Relaxed surfaces of C5H8ON2F4 (C2/c)

Miller indices refer to the conventional cell with roughly a = 10.3 Å, b = 10.6 Å, c = 6.9 Å, beta = 105.9°. A slab's termination, or an adsorbate's site, needn't be the most stable one. Unless it was free, the lattice is the bulk crystal's, which may come from another functional.

A (11-2) slab (40 C, 32 F, 64 H, 16 N and 8 O atoms), relaxed in r2SCAN+rVV10:
160
Lattice="7.2357 0 0 -1.988 14.582 0 0 0 30.0371" pbc="T T F"
F 4.031 10.769 6.512
H 5.041 8.771 7.487
H 3.288 8.816 7.823
N 4.173 10.642 7.902
C 4.265 9.197 8.127
F 5.51 11.106 8.094
H -0.052 13.316 8.824
H 4.747 6.753 9.023
H -0.515 9.197 9.262
F 2.2 12.471 9.27
H 4.725 13.298 9.416
H 1.522 1.065 9.631
C 4.532 8.903 9.595
F 4.181 4.193 9.661
C 4.703 7.399 9.906
H -0.093 11.932 9.947
C 0.082 13.006 9.863
F 1.787 14.523 9.92
C 6 9.004 10.061
N 2.212 9.545 10.094
F 1.862 8.185 10.302
N 1.483 13.169 10.257
O 6.831 0.605 10.35
C 4.917 13.742 10.397
C 1.022 0.719 10.539
O 6.017 7.618 10.467
C 3.602 9.649 10.543
H 3.802 10.723 10.521
H 4.007 6.977 10.632
H 5.265 2.223 10.674
C -0.827 13.785 10.801
H -1.053 9.678 10.899
N 4.413 4.124 11.05
H 3.527 2.301 11.064
F 5.756 4.596 11.136
F 1.48 10.188 11.119
H 4.232 13.323 11.136
C 4.516 2.688 11.319
H 1.27 1.37 11.381
H 3.713 9.278 11.566
H 0.238 6.834 12.044
H 4.92 0.276 12.253
F 5.464 11.558 12.32
C -0.562 13.502 12.275
H -0.243 2.801 12.379
F 2.497 5.989 12.47
N -0.448 12.061 12.509
H 0.415 13.888 12.577
H 5.027 6.629 12.694
C 4.826 2.441 12.789
H -0.126 9.142 12.879
F 2.585 12.363 12.899
H -1.341 13.943 12.903
C 4.998 0.941 13.116
H 0.193 5.428 13.142
C 0.375 6.503 13.076
C 6.312 2.542 13.193
F 2.088 8.012 13.224
N 2.518 3.074 13.33
O 5.132 8.613 13.405
O 6.376 1.133 13.518
N 1.773 6.643 13.489
F 2.202 1.704 13.593
C 5.212 7.182 13.617
C 3.918 3.213 13.738
H 4.1 4.288 13.671
C -0.702 8.775 13.732
H 4.385 0.568 13.939
H 3.639 10.393 13.906
F -0.303 11.952 13.906
C -0.537 7.268 14.025
H 6.513 3.166 14.066
H 1.887 10.422 14.248
N 2.724 12.262 14.3
F 1.798 3.725 14.351
H 4.529 6.852 14.403
C 2.86 10.824 14.54
F 4.039 12.787 14.492
H -0.563 9.432 14.593
H 4.058 2.879 14.769
H 0.539 0.363 15.268
H 3.172 8.392 15.444
F 5.805 5.037 15.545
C -0.251 7 15.497
H 5.316 10.972 15.634
N -0.115 5.562 15.738
F 0.811 14.099 15.686
H 0.722 7.402 15.789
H 5.319 0.075 15.971
C 3.146 10.556 16.012
H 0.211 2.674 16.098
F 2.912 5.872 16.131
H 6.205 7.431 16.131
C 0.679 0.029 16.299
C 3.311 9.049 16.305
F 2.394 1.538 16.444
C 4.633 10.642 16.42
H -1.492 13.535 16.366
O 5.456 2.108 16.519
N 0.836 11.181 16.548
O 4.712 9.211 16.632
N 2.078 0.167 16.707
C 5.52 0.7 16.844
F 0.521 9.811 16.813
C 6.835 2.3 16.921
H 2.416 12.396 16.895
C 2.233 11.32 16.961
H 3.95 3.88 17.134
F 0.024 5.46 17.138
C 7.007 0.801 17.248
H 2.735 8.682 17.158
H 4.818 11.195 17.343
H 2.193 3.936 17.46
N 3.057 5.762 17.528
F 0.112 11.835 17.567
H 4.84 0.441 17.658
F 4.38 6.265 17.717
H -0.324 2.966 17.784
C 3.17 4.321 17.762
H 2.371 10.989 17.993
H -1.105 8.546 18.471
C 0.081 0.553 18.718
H 3.327 1.872 18.656
H 5.613 4.501 18.901
F 1.129 7.635 18.918
F 4.089 13.228 18.901
H 1.07 0.94 18.973
N -1.804 13.699 18.987
H 3.662 8.146 19.138
C 3.436 4.039 19.236
H 6.568 1.018 19.363
H -1.399 10.847 19.405
C 3.575 2.523 19.498
H 6.042 7.101 19.516
C -0.993 8.175 19.494
C 4.928 4.081 19.64
O 3.828 10.205 19.57
O 5.001 2.637 19.687
F 0.746 9.639 19.735
N 1.126 4.654 19.781
N 0.396 8.279 19.943
C 3.845 8.82 19.976
F 0.822 3.301 20.117
H 2.702 5.892 20.091
C 5.142 10.425 20.132
C 2.526 4.817 20.174
H 3.075 2.176 20.406
C 5.312 8.921 20.443
F -1.572 13.63 20.376
H 5.119 4.526 20.621
F 0.408 5.352 20.767
H 3.124 8.626 20.775
H 5.097 11.071 21.014
H 2.661 4.507 21.213
F 4.334 6.718 21.943
C 5.58 8.626 21.91
N 5.671 7.181 22.135
H -0.679 9.007 22.214
H 4.803 9.053 22.55
F 5.813 7.055 23.525

A (10-1) slab (40 C, 32 F, 64 H, 16 N and 8 O atoms), relaxed in r2SCAN+rVV10:
160
Lattice="10.4666 0 0 0 10.3459 0 0 0 27.6762" pbc="T T F"
F 0.806 3.056 6.459
F 4.427 8.229 6.459
H 3.083 3.754 7.001
H 2.151 8.927 7.001
F 2.136 1.483 7.21
F 3.097 6.656 7.21
N 1.415 2.639 7.649
N 3.818 7.812 7.649
H 4.558 1.938 7.825
H 0.675 7.111 7.825
C 2.461 3.636 7.892
C 2.772 8.809 7.892
H 1.912 4.562 8.071
H 3.322 9.735 8.071
H 4.64 4.963 8.62
H 0.594 10.136 8.62
C 4.412 2.213 8.873
C 0.822 7.386 8.873
C 3.29 3.249 9.106
C 1.944 8.422 9.106
O 5.425 3.135 9.326
O 10.275 8.308 9.326
C 4.463 4.213 9.397
C 0.77 9.386 9.397
H 4.365 1.316 9.496
H 0.868 6.489 9.496
F 9.758 1.884 9.651
F 5.941 7.057 9.651
H 1.884 1.965 10.146
H 3.349 7.138 10.146
H 7.467 2.614 10.193
H 8.233 7.787 10.193
F 8.362 0.312 10.279
C 2.448 2.884 10.323
F 7.337 5.485 10.279
C 2.786 8.057 10.323
H 4.458 4.691 10.378
H 0.775 9.864 10.378
N 1.405 3.887 10.551
N 3.829 9.06 10.551
N 9.1 1.416 10.805
N 6.6 6.589 10.805
H 6.001 0.725 10.938
H 9.698 5.898 10.938
F 2.109 5.045 11.003
F 3.125 10.218 11.003
C 8.085 2.436 11.076
C 7.615 7.609 11.076
H 3.076 2.766 11.21
H 2.157 7.939 11.21
H 8.668 3.332 11.302
H 7.032 8.505 11.302
F 0.778 3.462 11.74
F 4.456 8.635 11.74
H 6.019 3.855 11.853
H 9.681 9.028 11.853
C 6.082 1.041 11.98
C 9.618 6.214 11.98
O 5.078 2.024 12.323
C 7.233 2.029 12.27
O 0.156 7.197 12.323
C 8.467 7.202 12.27
H 6.038 0.174 12.643
C 6.093 3.03 12.564
H 9.662 5.346 12.643
C 9.607 8.203 12.564
F 0.76 0.601 12.735
F 4.474 5.774 12.735
H 8.589 0.675 13.289
H 3.05 1.244 13.313
H 7.111 5.848 13.289
H 2.183 6.417 13.313
C 8.053 1.607 13.483
F 3.215 4.148 13.51
C 7.647 6.78 13.483
F 2.018 9.321 13.51
H 6.052 3.406 13.588
H 9.648 8.579 13.588
N 9.123 2.573 13.736
N 6.576 7.746 13.736
N 1.343 0.159 13.94
N 3.89 5.332 13.94
H 0.819 4.499 14.088
H 4.415 9.672 14.088
C 2.414 1.124 14.193
F 8.448 3.757 14.166
C 2.819 6.297 14.193
F 7.252 8.93 14.166
H 7.416 1.488 14.364
H 1.877 2.057 14.387
H 8.284 6.661 14.364
H 3.356 7.23 14.387
F 9.707 2.131 14.941
F 5.993 7.304 14.941
H 4.428 2.558 15.033
H 0.805 7.731 15.033
C 0.86 4.875 15.112
C 4.373 10.048 15.112
C 3.233 0.703 15.406
O 5.389 0.708 15.353
C 2 5.876 15.406
O 10.311 5.881 15.353
C 4.384 1.691 15.696
C 0.849 6.864 15.696
H 0.786 4.049 15.823
H 4.447 9.222 15.823
F 6.011 4.443 15.937
F 9.689 9.616 15.937
H 3.435 4.573 16.374
H 1.799 9.746 16.374
H 8.31 5.139 16.466
H 7.39 10.312 16.466
C 2.382 0.296 16.601
C 2.851 5.469 16.601
H 4.465 2.007 16.738
F 7.342 2.86 16.674
H 0.768 7.18 16.738
F 8.358 8.033 16.674
N 1.366 1.316 16.871
N 3.867 6.489 16.871
N 6.638 4.018 17.125
N 9.062 9.191 17.125
H 9.691 3.214 17.298
H 6.008 8.387 17.298
F 2.104 2.42 17.398
C 7.681 5.02 17.353
F 3.129 7.593 17.398
C 8.019 10.193 17.353
H 2.999 0.117 17.484
H 8.583 0.767 17.53
H 2.234 5.29 17.484
H 7.117 5.94 17.53
F 0.708 0.847 18.025
F 4.525 6.02 18.025
H 6.101 1.416 18.18
H 9.599 6.588 18.18
C 9.696 3.691 18.279
C 6.004 8.864 18.279
O 0.191 4.77 18.35
O 5.042 9.943 18.35
C 8.523 4.656 18.57
C 7.177 9.829 18.57
C 6.055 0.519 18.803
C 9.645 5.692 18.803
H 9.873 2.942 19.056
H 5.827 8.115 19.056
H 7.145 3.343 19.605
H 8.555 8.516 19.605
C 7.694 4.269 19.785
C 8.006 9.442 19.785
H 5.908 0.794 19.851
H 9.792 5.967 19.851
N 9.051 0.093 20.027
N 6.648 5.266 20.027
F 8.331 1.248 20.466
F 7.369 6.421 20.466
H 8.316 4.15 20.675
H 7.384 9.323 20.675
F 6.04 4.849 21.217
F 9.66 10.022 21.217

A (22-1) slab (40 C, 32 F, 64 H, 16 N and 8 O atoms), relaxed in r2SCAN+rVV10:
160
Lattice="7.2357 0 0 -2.9733 13.6652 0 0 0 31.1308" pbc="T T F"
F 2.803 9.553 6.508
F 4.356 10.841 7.364
N 3.018 10.419 7.59
H 3.867 8.744 8.569
H 0.107 7.072 8.662
C 3.124 9.524 8.746
H 2.135 9.071 8.828
H 2.789 12.303 9.416
H -1.614 10.218 9.479
O 5.463 7.343 9.574
C -0.337 7.493 9.568
H 0.594 4.87 9.742
F 2.421 6.512 9.68
H -0.037 8.536 9.689
F 4.722 1.42 9.916
C 3.46 10.325 9.995
N 1.169 11.224 9.972
H 5.366 5.304 10.109
C -2.288 10.672 10.207
C 2.58 11.555 10.185
H -2.054 11.734 10.317
F 0.486 12.414 10.295
C 5.55 6.285 10.558
F 2.845 4.597 10.661
C 0.722 5.382 10.698
F 6.167 2.798 10.819
C -0.192 6.591 10.813
N 2.12 5.785 10.868
N 4.828 2.319 10.985
H 3.651 8.39 11.07
F 0.824 10.392 11.083
H 2.728 11.992 11.176
C 3.64 9.465 11.264
H 4.868 6.447 11.394
H 0.547 4.678 11.514
O 4.98 9.977 11.478
H 1.038 7.933 11.992
H 5.668 0.695 12.055
C 0.068 7.435 12.056
H 2.98 9.696 12.102
H 3.917 0.985 12.212
C 4.9 1.462 12.172
H -0.72 8.183 12.193
H -1.112 12.74 12.175
H 4.425 4.226 12.74
H 0.102 2.305 12.925
O 4.164 12.846 12.95
C -1.654 13.124 13.041
H 1.513 0.526 13.172
N 0.2 6.584 13.24
H -0.732 10.565 13.209
N 2.842 3.113 13.331
F 3.257 7.077 13.335
F 1.11 12.256 13.265
C 5.157 2.299 13.417
C 4.237 3.506 13.54
F -1.115 6.079 13.476
F 2.115 4.296 13.577
C 6.634 2.663 13.68
H 4.05 10.902 13.761
H -0.418 3.717 13.897
F 1.521 10.262 14.094
C 4.237 11.931 14.073
F 4.708 8.498 14.175
C -0.602 11.045 14.182
F 0.344 7.498 14.305
C -1.509 12.26 14.312
N 3.391 7.991 14.399
N 0.794 11.431 14.392
H 5.221 0.366 14.537
F 2.511 2.336 14.484
H 4.36 3.995 14.51
C 5.302 1.443 14.696
O 6.679 1.853 14.878
H 3.554 12.219 14.874
H -0.793 10.32 14.977
H 4.299 6.386 15.442
H 4.675 1.751 15.536
C -1.228 13.107 15.547
H -0.253 13.595 15.475
H 0.59 4.831 15.595
C 3.52 7.14 15.584
H 0.966 0.196 15.689
H 2.545 6.651 15.655
H 3.085 9.926 16.154
O 5.822 4.728 16.253
H -1.262 8.028 16.257
C -0.036 5.138 16.435
H 0.905 2.587 16.621
F 2.754 4.246 16.646
H 0.045 6.215 16.594
N 1.498 8.815 16.739
N -1.099 12.256 16.732
C 3.801 7.987 16.819
F 1.948 12.749 16.826
C 2.894 9.202 16.949
F 0.771 9.985 17.037
F -2.416 11.749 16.955
C 5.291 8.316 17.058
H 5.683 2.865 17.234
H -1.758 9.345 17.37
C 5.867 3.919 17.451
F 3.15 2.286 17.554
C 1.028 3.075 17.59
F 6.38 0.503 17.655
C 0.109 4.283 17.713
N 2.423 3.469 17.8
F -0.965 13.17 17.796
F 1.182 7.991 17.865
H 3.024 9.682 17.922
N 2.092 13.663 17.89
H 3.752 6.055 17.959
C 3.946 7.123 18.09
H 5.164 4.276 18.206
O 5.364 7.401 18.181
H 0.84 2.355 18.391
H 1.348 5.596 18.919
H 3.012 12.064 18.937
C 0.366 5.119 18.959
H 3.404 7.507 18.956
H -0.688 10.55 19.029
H -0.403 5.886 19.076
H 1.254 12.314 19.139
C 2.224 12.812 19.074
H 4.719 1.904 19.617
H 0.398 0.135 19.737
O 4.548 10.269 19.653
C -1.348 10.782 19.867
H -0.436 8.255 19.955
F 1.468 9.855 20.047
N 0.437 4.262 20.146
H -1.359 11.857 20.06
N 3.145 0.797 20.263
F 6.334 3.783 20.312
C 2.484 13.656 20.318
C 4.543 1.199 20.432
F 2.42 1.984 20.47
C 6.951 0.297 20.573
F 1.806 7.833 20.836
H 4.346 8.513 20.814
C -0.288 8.691 20.946
C 4.58 9.574 20.923
H -0.1 1.278 21.022
C -1.168 9.922 21.136
F 0.544 5.161 21.215
N 1.123 9.023 21.159
H 4.671 1.712 21.389
H 2.329 11.71 21.442
F 2.845 0.07 21.451
C 2.629 12.754 21.563
O 4.065 12.904 21.556
H -0.497 7.943 21.715
H 3.906 10.029 21.652
H 0.157 11.176 22.303
C -0.832 10.723 22.384
H 2.185 13.175 22.469
H -1.575 11.503 22.562
N -0.726 9.827 23.541
F 5.172 9.405 23.767
F -0.511 10.694 24.623

A (20-1) slab (30 C, 24 F, 48 H, 12 N and 6 O atoms), relaxed in r2SCAN+rVV10:
120
Lattice="8.8665 0 0 2.6887 8.4489 0 0 0 29.205" pbc="T T F"
F 3.478 8.146 6.53
F 5.668 8.165 6.451
H 7.076 6.096 7.151
H 4.594 6.102 7.257
N 4.596 8.206 7.38
C 4.63 6.887 8.016
C 7.19 6.39 8.197
H 8.003 7.115 8.293
H 3.718 6.847 8.614
F 2.664 4.553 8.732
F 2.14 2.423 8.783
C 5.862 6.757 8.894
O 7.375 5.245 9.058
H 5.367 4.601 9.156
H 3.649 0.388 9.274
H 9.934 6.349 9.457
H 9.268 3.979 9.566
C 6.025 5.374 9.565
N 2.457 3.475 9.654
C 6.072 7.938 9.836
C 10.053 3.805 10.305
C 10.177 6.396 10.521
N 4.819 8.308 10.498
H 6.847 7.713 10.574
H 5.992 5.351 10.655
H 11.038 7.048 10.69
F 7.133 2.555 10.917
H 0.951 2.912 10.889
F 4.947 2.689 11.029
C 10.237 5.016 11.21
O 9.035 6.801 11.31
F 2.509 0.886 11.388
F 4.556 7.234 11.402
H 3.509 4.919 11.567
H 8.039 4.957 11.561
H 8.466 0.647 11.721
H 5.963 0.598 11.86
N 6.077 2.711 11.867
C 8.935 5.48 11.9
C 2.576 4.899 12.136
C 6.025 1.427 12.569
C 8.537 0.799 12.801
N 2.597 3.584 12.779
H 2.58 5.701 12.879
H 0.556 1.391 13.04
H 8.963 5.524 12.99
H 5.101 1.483 13.149
F 6.073 5.377 13.273
F 6.755 7.466 13.262
C 7.234 1.271 13.482
O 11.212 7.992 13.52
F 1.491 3.606 13.684
F 3.688 3.656 13.67
H 7.751 3.353 13.816
H 2.593 0.897 13.941
H 9.163 7.661 13.897
H 4.436 7.016 14.069
N 6.459 6.398 14.165
C 9.97 8.341 14.178
C 7.467 2.469 14.393
C 5.208 6.798 14.812
C 2.705 0.926 15.027
N 6.216 2.869 15.04
H 8.238 2.251 15.136
H 3.512 1.606 15.308
H 10.082 8.37 15.264
H 4.923 5.915 15.389
F 8.987 5.612 15.535
F 2.318 5.662 15.521
O 1.462 1.275 15.686
C 5.441 7.997 15.723
F 5.92 1.801 15.943
F 6.602 3.89 15.932
H 7.574 7.785 16.056
H 3.712 3.743 16.215
H 3.252 7.876 16.165
H 1.228 3.567 16.326
C 1.449 0.02 16.404
N 10.078 5.684 16.426
C 6.649 7.841 16.636
C 10.099 4.369 17.069
H 4.023 0.22 17.345
C 3.74 3.788 17.305
N 6.598 6.557 17.338
H 1.52 0.171 17.484
H 4.636 4.311 17.644
H 9.166 4.349 17.638
F 8.118 2.034 17.803
F 10.166 8.382 17.817
O 3.639 2.466 17.895
C 2.438 4.252 17.995
F 7.728 6.579 18.176
H 2.857 6.355 18.316
F 5.542 6.712 18.288
H 1.637 2.219 18.515
H 6.682 3.916 18.55
H 5.828 1.554 18.631
N 7.856 0.959 18.707
C 2.498 2.871 18.684
C 2.622 5.463 18.9
C 6.603 1.33 19.37
C 6.65 3.893 19.64
H 3.406 5.289 19.639
N 10.218 5.793 19.551
H 2.741 2.919 19.748
H 6.337 0.431 19.931
H 7.308 4.667 20.049
O 5.3 4.023 20.147
C 6.813 2.511 20.311
F 10.534 6.845 20.422
F 10.011 4.715 20.473
H 8.957 2.421 20.591
H 4.672 2.153 20.912
C 5.485 2.877 21.008
C 8.045 2.381 21.189
N 8.079 1.062 21.825
H 8.08 3.166 21.948
H 5.599 3.171 22.054
F 9.197 1.122 22.675
F 7.007 1.103 22.754
